Relaxed surfaces of Cu3Hf2Li3 (P4/mmm)

Miller indices refer to the conventional cell with roughly a = 3.2 Å, c = 12.8 Å. A slab's termination, or an adsorbate's site, needn't be the most stable one. Unless it was free, the lattice is the bulk crystal's, which may come from another functional.

A (001) slab (Cu3Hf2Li3, net moment 0.9 μB), relaxed in r2SCAN with the first 4 atoms held:
8
Lattice="3.1733 0 0 0 3.1733 0 0 0 26.3249" pbc="T T F"
Hf 1.587 1.587 10.517
Cu 0 0 12.184
Hf 1.587 1.587 13.852
Cu 0 0 15.393
Li 1.587 1.587 7.532
Cu 0 0 9
Li 1.587 1.587 16.882
Li 0 0 18.939
